Relaxed structures from a DFT study of an O vacancy near the interface of HfO2/SiO2 on Si(001)

They can include metastable forms and reference structures, such as a clean host or a free molecule. Learned potentials proposed many of the starting structures, and made any amorphous part.

A reaction's end (H5Hf33O129Si122, charge +1), relaxed in r2SCAN:
289
Lattice="10.8885 0 0 0 10.8885 0 1.0762 -0.3654 37.9438" pbc="T T T"
O 2.877 2.729 0.105
O 8.333 8.111 0.146
Si 9.472 9.273 0.238
Si 4.056 3.853 0.272
Si 2.028 7.061 0.346
Si 1.619 1.735 0.425
Si 4.122 9.395 0.401
Si 7.208 6.987 0.493
Si 7.537 1.805 0.561
Si 9.205 3.583 0.598
Si 0.26 8.154 1.513
Si 2.848 0.052 1.607
Si 5.694 2.782 1.638
Si 8.503 0.022 1.7
Si 3.047 5.471 1.692
Si 5.646 8.209 1.738
Si 0.125 2.773 1.849
Si 8.325 5.394 1.778
Si 4.291 1.383 2.966
Si 9.803 6.803 2.977
Si 1.544 9.532 2.984
Si 7.052 9.583 3.039
Si 6.945 4.109 3.143
Si 1.582 4.171 3.057
Si 4.357 6.808 3.113
Si 9.803 1.297 3.181
Si 5.647 0.035 4.377
Si 2.946 2.746 4.363
Si 8.365 2.71 4.426
Si 0.231 5.5 4.426
Si 2.926 8.191 4.373
Si 8.421 8.172 4.355
Si 5.661 5.47 4.519
Si 0.274 10.839 4.482
Si 1.622 1.378 5.775
Si 6.997 1.371 5.774
Si 4.267 4.087 5.792
Si 9.749 4.097 5.76
Si 7.073 6.841 5.79
Si 1.582 6.852 5.774
Si 4.299 9.547 5.751
Si 9.749 9.503 5.785
Si 2.965 0.023 7.149
Si 8.376 0.002 7.105
Si 0.228 2.733 7.12
Si 5.65 2.736 7.13
Si 2.923 5.476 7.125
Si 5.675 8.195 7.126
Si 8.406 5.454 7.151
Si 0.218 8.165 7.155
Si 4.327 1.384 8.515
Si 9.73 1.367 8.468
Si 1.574 4.12 8.483
Si 7.012 4.089 8.49
Si 4.307 6.814 8.484
Si 9.755 6.812 8.529
Si 1.582 9.535 8.491
Si 7.039 9.552 8.495
Si 11.068 -0.016 9.824
Si 8.358 2.712 9.845
Si 2.966 2.788 9.83
Si 2.961 8.184 9.85
Si 5.704 0.029 9.862
Si 11.109 5.447 9.877
Si 5.66 5.451 9.856
Si 8.378 8.181 9.871
Si 1.573 1.385 11.07
Si 9.693 4.089 11.19
Si 1.594 6.825 11.213
Si 6.999 6.822 11.22
Si 4.362 9.541 11.193
Si 7.037 1.363 11.282
Si 4.327 4.109 11.268
Si 9.716 9.541 11.263
Si 2.975 0.09 12.401
Si 11.069 2.66 12.428
Si 2.972 5.517 12.602
Si 8.349 5.467 12.573
Si 5.687 8.187 12.629
Si 11.118 8.177 12.578
Si 8.337 -0.035 12.694
Si 5.686 2.732 12.655
Si 1.535 4.044 13.709
Si 1.676 9.611 13.748
Si 4.288 1.315 13.933
Si 9.794 1.329 13.925
Si 9.741 6.82 13.936
Si 7.021 4.125 14.026
Si 4.259 6.923 14.045
Si 7.006 9.488 14.156
Si 2.628 2.518 15.063
Si 10.945 5.184 15.076
Si 0.564 0.189 15.166
Si 8.737 2.974 15.185
Si 3.283 8.775 15.225
Si 5.098 10.403 15.246
Si 5.856 5.77 15.307
Si 8.242 7.851 15.46
O 1.575 1.393 15.622
O 9.853 4.086 15.692
O 7.063 6.767 15.776
H 0.849 5.809 16.159
O 3.056 3.341 16.403
O 8.177 2.196 16.514
H 5.373 -0.052 16.647
O 11.199 10.25 16.568
O 5.109 5.412 16.716
O 2.49 8.649 16.694
O 8.905 8.11 16.955
Si 1.281 9.36 17.534
Si 2.585 3.389 17.946
O 6.463 3.55 17.903
Si 7.851 2.724 18.004
O 10.024 5.92 17.985
O 1.059 3.978 18.079
Si 5.3 4.652 18.115
Si 9.782 7.511 18.188
O 11.219 8.251 18.237
O 9.21 3.481 18.515
O 2.677 1.905 18.562
O 3.815 4.22 18.639
Si 10.492 4.501 18.631
O 1.957 10.259 18.703
O 7.449 1.509 18.97
O 5.929 5.576 19.296
Si 2.06 0.769 19.508
O 9 7.733 19.631
O 11.448 1.295 19.883
O 6.661 10.079 19.979
Si 7.528 0.553 20.249
O 10.713 4.755 20.211
O 9.121 0.257 20.449
Si 6.359 5.185 20.803
O 2.919 0.599 20.869
Si 10.387 1.04 21.044
O 7.807 4.545 21.103
Si 9.183 7.988 21.221
Hf 5.985 8.799 21.287
O 5.264 4.149 21.445
O 6.343 6.654 21.52
O 7.067 1.217 21.645
O 10.336 8.965 21.602
O 3.239 5.761 21.674
Hf 9.705 4.47 21.805
O 10.018 2.419 21.9
O 4.138 8.238 21.919
O 7.83 8.555 22.044
O 9.317 6.583 22.093
O 1.534 7.705 22.148
O 2.821 3.153 22.178
Si 3.871 4.366 22.198
O 11.053 0.293 22.328
Si 2.995 7.186 22.375
O 5.398 10.267 22.568
Hf 3.118 1.044 22.772
O 11.267 4.814 23.148
Hf 0.679 9.244 23.114
Hf 7.553 6.62 23.315
O 2.574 9.965 23.289
Hf 6.561 0.852 23.52
O 4.881 1.954 23.578
O 1.573 1.823 23.749
O 6.441 4.997 23.844
Hf 10.416 1.551 23.937
O 3.823 4.594 23.863
O 8.388 1.989 24.014
O 8.833 4.864 23.956
O 3.316 7.2 24.055
O 5.859 7.6 24.061
Hf 4.428 9.185 24.107
Hf 1.823 3.836 24.172
Hf 10.401 6.041 24.711
O 11.433 7.838 24.653
O 10.612 10.614 24.73
O 8.691 7.455 24.778
O 6.19 10.151 24.891
Hf 7.487 3.609 25.018
Hf 5.018 5.923 24.999
O 3.689 0.348 25.068
O 10.974 3.072 25.264
O 6.557 1.674 25.549
O 1.344 5.488 25.465
Hf 4.517 2.203 25.706
O 2.692 3.021 25.915
O 5.563 4.012 25.974
Hf 2.126 7.327 25.987
O 3.694 8.775 26.02
O 6.667 6.277 26.351
O 3.722 6.032 26.517
O 8.568 9.785 26.51
O 9.749 5.994 26.592
Hf 6.79 -0.224 26.744
Hf 8.264 7.599 26.76
Hf 10.495 10.412 26.767
O 1.43 0.778 26.869
O 7.97 3.757 26.921
O 1.265 9.13 26.852
Hf 3.005 10.482 26.883
O 9.905 1.445 27.047
Hf 0.917 2.718 27.141
O 4.669 0.903 27.363
O 6.461 8.838 27.566
Hf 6.488 4.917 27.912
O 9.96 7.977 27.959
O 1.88 6.892 28.062
O 7.233 1.13 28.218
O 10.369 3.91 28.203
O 2.214 3.809 28.334
Hf 8.85 2.496 28.366
O 4.88 3.683 28.534
Hf 3.344 5.493 28.482
O 8.011 6.18 28.56
Hf 9.938 5.865 28.704
O 5.183 6.402 28.845
O 2.761 9.691 28.849
Hf 0.82 8.521 28.947
O 10.617 10.336 28.883
Hf 5.567 1.87 29.221
O 0.926 1.874 29.379
O 7.308 3.489 29.426
Hf 5.679 8.347 29.362
O 5.335 10.455 29.7
O 3.69 1.492 29.916
O 10.96 7.006 30.101
Hf 2.348 2.986 30.189
O 9.292 1.888 30.272
O 2.85 5.218 30.397
O 7.264 8.21 30.398
Hf 3.515 10.347 30.53
Hf 10.879 0.491 30.57
O 9.6 4.684 30.768
O 4.306 8.418 30.913
O 0.968 9.331 30.886
O 5.898 2.419 31.254
Hf 7.983 3.267 31.386
O 1.915 0.809 31.636
O 1.123 3.703 31.718
O 3.579 3.378 32.011
Si 10.664 4.573 31.974
O 7.061 4.944 32.046
Si 7.569 8.445 31.954
Hf 10.944 7.939 32.086
O 9.809 -0.08 32.198
O 9.013 7.843 32.243
H 2.62 7.151 32.279
O 7.332 9.984 32.349
Si 4.862 2.536 32.508
Hf 2.665 5.148 32.464
O 11.384 5.942 32.509
O 7.913 1.731 32.625
O 3.177 9.779 32.74
O 6.396 7.597 32.807
Si 8.386 0.227 32.914
O 4.228 1.078 32.88
O 4.703 5.908 32.942
Si 2.716 0.432 33.024
Hf 4.171 7.989 32.975
O 9.828 3.711 33.101
Si 6.363 5.897 33.105
O 5.448 3.281 33.833
O 11.18 8.676 33.895
O 1.903 0.755 34.34
O 2.387 5.197 34.396
O 8.283 0.06 34.535
O 7.184 5.82 34.498
O 3.353 7.594 34.716
Si 10.009 3.467 34.758
O 11.527 2.889 35.082
O 8.803 2.515 35.213
O 9.231 7.467 35.209
O 3.494 2.519 35.301
O 9.634 4.925 35.34
Si 5.124 2.772 35.377
Si 2.397 6.444 35.424
Si 10.728 8.134 35.353
O 6.22 1.551 35.499
Si 1.961 1.946 35.462
Si 8.47 6.063 35.496
Si 7.839 1.244 35.552
O 11.789 6.972 35.718
O 5.454 3.795 36.597
O 10.796 9.23 36.57
O 1.876 1.257 36.917
O 2.883 5.909 36.868
O 8.195 0.794 37.044
O 7.821 6.024 36.974
H 5.853 9.607 37.137
H 10.766 3.625 37.207
O 4.122 7.896 37.834

A reaction's end (H5Hf33O129Si122, charge +1), relaxed in r2SCAN:
289
Lattice="10.8885 0 0 0 10.8885 0 1.0762 -0.3654 37.9438" pbc="T T T"
O 2.873 2.717 0.114
O 8.33 8.109 0.159
Si 4.05 3.843 0.278
Si 9.468 9.27 0.256
Si 1.615 1.723 0.425
Si 1.997 7.027 0.386
Si 4.098 9.355 0.393
Si 7.212 6.974 0.498
Si 7.538 1.804 0.558
Si 9.207 3.579 0.601
Si 0.248 8.148 1.54
Si 2.841 0.031 1.601
Si 5.691 2.771 1.639
Si 8.493 0.018 1.707
Si 3.044 5.45 1.715
Si 5.638 8.192 1.733
Si 8.325 5.384 1.787
Si 0.122 2.76 1.852
Si 4.286 1.366 2.962
Si 9.794 6.792 2.994
Si 1.541 9.525 2.995
Si 7.041 9.571 3.038
Si 6.941 4.098 3.146
Si 1.576 4.152 3.07
Si 4.355 6.797 3.121
Si 9.798 1.289 3.187
Si 5.641 0.023 4.378
Si 2.943 2.728 4.367
Si 8.361 2.702 4.431
Si 0.227 5.487 4.435
Si 2.923 8.182 4.38
Si 8.411 8.164 4.362
Si 5.659 5.46 4.525
Si 0.268 10.832 4.489
Si 1.619 1.367 5.783
Si 6.992 1.36 5.776
Si 4.263 4.074 5.793
Si 9.744 4.087 5.768
Si 1.579 6.841 5.779
Si 7.068 6.832 5.798
Si 4.295 9.537 5.757
Si 9.744 9.494 5.789
Si 8.371 -0.007 7.108
Si 0.225 2.724 7.126
Si 5.647 2.726 7.133
Si 2.921 5.465 7.128
Si 5.671 8.186 7.132
Si 2.962 0.012 7.155
Si 8.403 5.446 7.157
Si 0.214 8.155 7.158
Si 4.324 1.375 8.519
Si 9.726 1.357 8.471
Si 1.571 4.111 8.488
Si 7.008 4.079 8.493
Si 4.303 6.804 8.488
Si 9.753 6.804 8.533
Si 1.578 9.524 8.495
Si 7.036 9.543 8.499
Si 11.065 -0.025 9.827
Si 8.356 2.703 9.847
Si 2.964 2.779 9.833
Si 5.702 0.021 9.865
Si 5.657 5.442 9.859
Si 11.107 5.439 9.881
Si 2.958 8.175 9.853
Si 8.376 8.174 9.875
Si 1.571 1.376 11.072
Si 9.691 4.081 11.192
Si 1.592 6.817 11.217
Si 6.996 6.814 11.221
Si 4.36 9.533 11.195
Si 7.035 1.355 11.284
Si 4.325 4.101 11.271
Si 9.714 9.533 11.267
Si 2.973 0.081 12.404
Si 11.068 2.652 12.43
Si 2.971 5.51 12.604
Si 8.348 5.459 12.573
Si 5.686 8.18 12.63
Si 11.117 8.17 12.581
Si 8.336 -0.042 12.697
Si 5.685 2.724 12.657
Si 1.534 4.036 13.71
Si 1.674 9.604 13.753
Si 4.287 1.307 13.933
Si 9.794 1.322 13.928
Si 9.739 6.812 13.936
Si 7.02 4.119 14.027
Si 4.258 6.917 14.046
Si 7.005 9.481 14.156
Si 2.629 2.511 15.063
Si 10.945 5.178 15.075
Si 0.564 0.184 15.169
Si 8.738 2.969 15.184
Si 3.284 8.769 15.228
Si 5.099 10.397 15.247
Si 5.855 5.765 15.305
Si 8.241 7.844 15.458
O 1.575 1.388 15.625
O 9.854 4.08 15.694
O 7.064 6.76 15.779
H 0.85 5.804 16.157
O 3.062 3.333 16.403
O 8.179 2.191 16.514
H 5.374 -0.058 16.649
O 11.201 10.248 16.575
O 5.107 5.409 16.715
O 2.494 8.646 16.7
O 8.909 8.105 16.952
Si 1.285 9.357 17.538
Si 2.59 3.383 17.945
O 6.468 3.553 17.901
Si 7.855 2.724 18.001
O 10.028 5.915 17.983
O 1.063 3.971 18.078
Si 5.301 4.65 18.112
Si 9.786 7.507 18.183
O 11.222 8.247 18.24
O 9.214 3.477 18.516
O 2.685 1.9 18.564
O 3.818 4.215 18.639
Si 10.497 4.496 18.627
O 1.96 10.255 18.71
O 7.449 1.512 18.969
O 5.93 5.576 19.293
Si 2.065 0.767 19.512
O 9 7.73 19.626
O 0.565 1.298 19.882
O 6.669 10.08 19.973
Si 7.533 0.556 20.245
O 10.72 4.753 20.207
O 9.126 0.262 20.447
Si 6.36 5.184 20.8
O 2.922 0.6 20.876
Si 10.391 1.044 21.042
O 7.81 4.548 21.105
Si 9.187 7.988 21.214
Hf 5.992 8.799 21.276
O 5.265 4.15 21.444
O 6.345 6.655 21.515
O 7.071 1.218 21.642
O 10.336 8.971 21.593
O 3.238 5.761 21.664
Hf 9.711 4.472 21.799
O 10.019 2.421 21.899
O 4.144 8.241 21.908
O 7.834 8.553 22.038
O 9.324 6.584 22.087
O 1.54 7.717 22.125
O 2.823 3.153 22.179
Si 3.87 4.368 22.194
O 11.059 0.299 22.327
Si 2.997 7.19 22.359
O 5.408 10.268 22.56
Hf 3.122 1.052 22.779
O 11.27 4.809 23.149
Hf 0.682 9.247 23.101
Hf 7.558 6.62 23.305
O 2.578 9.968 23.288
Hf 6.564 0.857 23.516
O 4.895 1.968 23.584
O 1.575 1.828 23.755
O 6.443 4.998 23.835
Hf 10.418 1.559 23.936
O 3.822 4.599 23.858
O 8.385 1.994 24.012
O 8.834 4.865 23.954
O 3.317 7.203 24.038
O 5.864 7.603 24.051
Hf 4.433 9.183 24.088
Hf 1.826 3.839 24.181
O 11.433 7.833 24.629
Hf 10.402 6.039 24.711
O 10.601 10.622 24.723
O 8.698 7.456 24.766
O 6.18 10.158 24.89
Hf 7.487 3.616 25.011
Hf 5.019 5.928 24.986
O 3.685 0.375 25.053
O 10.976 3.076 25.273
O 1.348 5.492 25.464
O 6.565 1.674 25.564
Hf 4.522 2.206 25.716
O 2.699 3.028 25.932
O 5.563 4.018 25.971
Hf 2.125 7.34 25.965
O 3.688 8.787 25.996
O 6.671 6.284 26.338
O 3.728 6.053 26.501
O 8.559 9.796 26.5
O 9.754 6.002 26.594
Hf 6.787 -0.2 26.735
Hf 8.273 7.601 26.746
O 1.246 9.14 26.816
Hf 10.482 10.428 26.761
O 1.414 0.79 26.854
O 7.968 3.767 26.914
Hf 2.989 10.491 26.851
O 9.888 1.457 27.049
Hf 0.916 2.728 27.159
O 4.676 0.878 27.371
O 6.46 8.846 27.556
Hf 6.488 4.931 27.903
O 1.883 6.917 28.037
O 9.947 7.99 27.954
O 10.361 3.92 28.211
O 7.21 1.124 28.256
O 2.204 3.841 28.35
Hf 8.838 2.513 28.364
O 4.872 3.677 28.527
Hf 3.33 5.513 28.464
O 8.004 6.195 28.549
Hf 9.933 5.882 28.723
O 5.187 6.397 28.828
O 2.742 9.695 28.791
Hf 11.701 8.539 28.921
O 10.607 10.349 28.881
Hf 5.562 1.914 29.236
Hf 5.731 8.338 29.33
O 0.968 1.882 29.366
O 7.301 3.507 29.424
O 5.265 10.304 29.83
O 3.69 1.474 29.911
O 10.985 7.035 30.089
Hf 2.367 3.027 30.207
O 9.313 1.913 30.259
O 2.878 5.328 30.392
O 7.303 8.221 30.376
Hf 3.398 10.363 30.502
Hf 10.881 0.529 30.557
O 9.593 4.726 30.76
H 3.492 7.455 30.801
O 4.126 8.208 30.808
O 1.067 9.369 30.848
O 5.907 2.418 31.255
Hf 7.988 3.285 31.398
O 1.914 0.85 31.645
O 1.122 3.747 31.664
Si 7.633 8.431 31.941
O 3.622 3.46 31.96
Si 10.671 4.606 31.959
O 7.045 4.93 32.059
Hf 11.051 7.971 32.101
O 9.866 -0.045 32.206
O 9.1 7.861 32.198
O 7.406 9.976 32.326
Si 4.857 2.578 32.502
Hf 2.677 5.259 32.504
O 11.396 5.965 32.511
O 7.941 1.732 32.607
O 6.449 7.581 32.75
O 3.198 9.79 32.674
Si 8.425 0.231 32.908
O 4.215 1.129 32.885
Si 2.734 0.443 33.02
O 9.84 3.725 33.079
O 4.726 5.931 33.055
Si 6.386 5.926 33.114
Hf 4.055 7.948 33.166
O 5.448 3.293 33.838
O 11.194 8.691 33.926
O 1.923 0.725 34.347
O 2.349 5.176 34.432
O 8.308 0.076 34.528
O 7.214 5.822 34.5
Si 10.02 3.475 34.742
O 3.283 7.595 34.883
O 11.528 2.868 35.064
O 8.803 2.536 35.199
O 9.213 7.491 35.214
O 3.496 2.511 35.306
O 9.663 4.938 35.321
Si 5.126 2.773 35.376
Si 10.712 8.144 35.373
Si 7.85 1.257 35.542
O 6.23 1.558 35.493
Si 1.965 1.932 35.458
Si 8.489 6.066 35.496
Si 2.322 6.392 35.492
O 11.722 6.944 35.76
O 5.446 3.789 36.605
O 10.795 9.237 36.591
O 1.871 1.253 36.918
O 2.794 5.844 36.935
O 8.209 0.806 37.034
O 7.848 6.002 36.978
H 5.816 9.558 37.118
H 10.764 3.621 37.208
O 4.1 7.843 37.847

A reaction's end (H5Hf33O129Si122, charge +1), relaxed in HSE06:
289
Lattice="10.8885 0 0 0 10.8885 0 1.0762 -0.3654 37.9438" pbc="T T T"
O 2.877 2.718 0.139
O 8.336 8.104 0.179
Si 4.055 3.84 0.292
Si 9.474 9.263 0.256
Si 1.624 1.721 0.446
Si 2.03 7.062 0.358
Si 4.123 9.392 0.426
Si 7.208 6.983 0.512
Si 7.533 1.796 0.587
Si 9.196 3.57 0.632
Si 0.261 8.147 1.53
Si 2.849 0.046 1.632
Si 8.502 0.01 1.715
Si 5.691 2.774 1.66
Si 3.044 5.465 1.701
Si 8.32 5.388 1.798
Si 5.645 8.202 1.756
Si 0.124 2.761 1.864
Si 4.29 1.377 2.985
Si 9.802 6.796 2.989
Si 1.541 9.525 2.998
Si 1.58 4.165 3.065
Si 4.354 6.798 3.124
Si 7.051 9.575 3.052
Si 9.802 1.287 3.192
Si 6.941 4.104 3.157
Si 5.646 0.028 4.386
Si 2.943 2.742 4.372
Si 8.364 2.703 4.43
Si 0.229 5.492 4.431
Si 2.925 8.184 4.38
Si 8.421 8.165 4.363
Si 5.656 5.464 4.53
Si 0.271 10.831 4.492
Si 1.62 1.373 5.779
Si 6.996 1.365 5.777
Si 4.263 4.081 5.798
Si 9.747 4.09 5.762
Si 1.58 6.845 5.776
Si 7.071 6.835 5.795
Si 4.297 9.54 5.755
Si 9.747 9.496 5.791
Si 2.964 0.017 7.148
Si 8.374 -0.003 7.104
Si 0.225 2.727 7.119
Si 5.648 2.73 7.13
Si 8.405 5.447 7.149
Si 2.92 5.471 7.125
Si 5.674 8.189 7.126
Si 0.217 8.158 7.155
Si 4.325 1.378 8.512
Si 9.728 1.362 8.463
Si 1.571 4.114 8.478
Si 7.01 4.083 8.485
Si 4.304 6.809 8.479
Si 9.754 6.805 8.524
Si 1.581 9.529 8.486
Si 7.037 9.547 8.49
Si 11.066 -0.022 9.813
Si 8.356 2.707 9.836
Si 2.963 2.784 9.82
Si 5.657 5.445 9.845
Si 2.961 8.181 9.842
Si 5.703 0.023 9.854
Si 11.108 5.441 9.869
Si 8.376 8.177 9.861
Si 1.57 1.379 11.055
Si 9.692 4.085 11.177
Si 1.593 6.821 11.2
Si 6.995 6.817 11.203
Si 4.362 9.536 11.182
Si 9.714 9.537 11.249
Si 7.035 1.358 11.27
Si 4.324 4.105 11.254
Si 2.975 0.087 12.383
Si 11.066 2.654 12.41
Si 5.683 2.728 12.636
Si 2.973 5.516 12.585
Si 8.347 5.465 12.551
Si 5.687 8.181 12.613
Si 11.116 8.173 12.559
Si 8.336 -0.041 12.676
Si 1.534 4.042 13.684
Si 1.676 9.607 13.724
Si 4.285 1.312 13.911
Si 9.79 1.324 13.905
Si 9.736 6.817 13.912
Si 7.019 4.125 13.999
Si 4.261 6.92 14.029
Si 7.008 9.479 14.133
Si 2.624 2.517 15.039
Si 10.937 5.178 15.042
Si 0.565 0.186 15.136
Si 8.729 2.971 15.158
Si 3.287 8.775 15.197
Si 5.101 10.398 15.213
Si 5.861 5.767 15.288
Si 8.242 7.848 15.442
O 1.571 1.392 15.581
O 9.844 4.083 15.649
O 7.064 6.767 15.749
H 0.832 5.798 16.134
O 3.04 3.334 16.383
O 8.167 2.204 16.49
O 11.209 10.254 16.541
H 5.377 -0.064 16.615
O 5.129 5.398 16.699
O 2.501 8.661 16.669
O 8.908 8.103 16.937
Si 1.291 9.367 17.506
Si 2.577 3.394 17.925
O 6.461 3.536 17.905
Si 7.856 2.723 17.983
O 10.035 5.931 17.98
O 1.059 3.994 18.068
Si 5.303 4.643 18.1
Si 9.793 7.52 18.17
O 11.228 8.26 18.204
O 2.654 1.915 18.55
O 9.209 3.494 18.48
O 3.814 4.216 18.609
Si 10.491 4.507 18.618
O 1.962 10.267 18.678
O 7.477 1.505 18.953
O 5.924 5.564 19.287
Si 2.05 0.772 19.49
O 9.026 7.753 19.619
O 11.434 1.274 19.873
O 6.655 10.088 19.966
Si 7.523 0.558 20.239
O 10.695 4.74 20.199
O 9.11 0.256 20.465
O 2.91 0.613 20.849
Si 6.347 5.186 20.798
Si 10.381 1.036 21.043
O 7.791 4.552 21.112
Si 9.184 7.987 21.213
Hf 5.98 8.798 21.265
O 5.248 4.161 21.444
O 6.326 6.655 21.508
O 7.05 1.224 21.627
O 10.322 8.96 21.636
O 3.228 5.775 21.681
Hf 9.695 4.471 21.799
O 10.017 2.417 21.894
O 4.141 8.246 21.921
O 7.821 8.541 22.017
O 9.307 6.579 22.075
O 1.541 7.727 22.149
O 2.814 3.172 22.181
Si 3.861 4.382 22.201
O 11.052 0.297 22.326
Si 2.996 7.202 22.379
O 5.424 10.25 22.567
Hf 3.097 1.058 22.752
O 11.247 4.811 23.15
Hf 0.684 9.256 23.121
Hf 7.544 6.623 23.302
O 2.585 9.983 23.282
Hf 6.556 0.859 23.505
O 4.86 1.935 23.568
O 1.563 1.841 23.735
O 6.437 5.004 23.85
Hf 10.414 1.564 23.93
O 3.818 4.605 23.861
O 8.823 4.872 23.949
O 8.381 1.997 24.008
O 3.315 7.215 24.055
O 5.856 7.598 24.065
Hf 4.433 9.193 24.106
Hf 1.816 3.848 24.176
Hf 10.392 6.052 24.703
O 11.431 7.85 24.655
O 10.618 10.635 24.734
O 8.684 7.448 24.768
O 6.184 10.168 24.893
Hf 7.479 3.618 25.02
Hf 5.016 5.925 25.006
O 3.678 0.353 25.088
O 10.976 3.071 25.267
O 6.546 1.689 25.528
O 1.335 5.502 25.452
Hf 4.507 2.198 25.695
O 2.685 3.027 25.909
O 5.557 4.017 25.976
Hf 2.123 7.335 25.99
O 3.684 8.784 26.017
O 6.662 6.283 26.357
O 3.713 6.042 26.519
O 8.574 9.791 26.508
O 9.744 6.005 26.587
Hf 6.796 -0.216 26.741
Hf 8.265 7.6 26.756
Hf 10.5 10.428 26.771
O 1.432 0.784 26.884
O 7.958 3.76 26.926
O 1.264 9.138 26.863
Hf 3.004 10.485 26.896
O 9.911 1.456 27.06
Hf 0.915 2.722 27.146
O 4.672 0.917 27.362
O 6.472 8.854 27.573
Hf 6.488 4.925 27.916
O 9.959 7.971 27.962
O 1.877 6.896 28.063
O 7.228 1.145 28.209
O 10.364 3.919 28.205
O 2.213 3.811 28.339
Hf 8.846 2.507 28.372
O 4.884 3.698 28.545
Hf 3.342 5.497 28.485
O 8.011 6.188 28.556
Hf 9.938 5.878 28.697
O 5.176 6.417 28.844
O 2.759 9.692 28.866
O 10.618 10.337 28.882
Hf 11.704 8.525 28.951
Hf 5.565 1.878 29.222
O 0.924 1.883 29.401
O 7.307 3.493 29.435
Hf 5.687 8.358 29.368
O 5.333 10.461 29.692
O 3.695 1.499 29.923
O 10.953 7.009 30.102
Hf 2.352 2.994 30.197
O 9.279 1.882 30.27
O 2.854 5.208 30.399
O 7.263 8.228 30.414
Hf 3.525 10.356 30.539
Hf 10.873 0.492 30.573
O 9.609 4.664 30.804
O 4.324 8.437 30.927
O 0.944 9.33 30.89
O 5.904 2.416 31.265
Hf 7.985 3.267 31.394
O 1.918 0.796 31.643
O 1.143 3.705 31.735
O 3.592 3.384 32.013
Si 10.681 4.565 32
Si 7.576 8.456 31.967
O 7.072 4.941 32.073
Hf 10.942 7.934 32.093
O 9.813 -0.065 32.207
O 9.015 7.849 32.247
H 2.641 7.155 32.279
O 7.344 9.991 32.37
Si 4.865 2.534 32.514
Hf 2.681 5.152 32.47
O 11.403 5.941 32.506
O 7.927 1.739 32.638
O 3.186 9.782 32.746
O 6.409 7.603 32.821
Si 8.397 0.237 32.929
O 4.224 1.079 32.876
Si 2.718 0.43 33.031
O 4.722 5.92 32.954
Hf 4.191 7.996 32.986
O 9.87 3.712 33.143
Si 6.379 5.904 33.121
O 5.442 3.268 33.847
O 11.171 8.668 33.904
O 1.91 0.759 34.346
O 2.407 5.212 34.4
O 8.296 0.065 34.548
O 7.195 5.83 34.515
O 3.371 7.605 34.723
Si 10.033 3.464 34.794
O 11.549 2.888 35.127
O 8.835 2.502 35.237
O 9.246 7.455 35.231
O 3.509 2.496 35.326
Si 5.134 2.758 35.392
O 9.633 4.915 35.375
Si 2.417 6.456 35.429
Si 10.737 8.13 35.365
O 6.241 1.552 35.506
Si 1.975 1.931 35.485
Si 8.477 6.059 35.519
Si 7.857 1.244 35.57
O 11.81 6.979 35.72
O 5.456 3.772 36.619
O 10.8 9.215 36.59
O 1.896 1.232 36.934
O 2.894 5.925 36.875
O 7.823 6.028 36.992
O 8.196 0.799 37.065
H 10.744 3.607 37.236
H 5.852 9.607 37.164
O 4.119 7.901 37.863
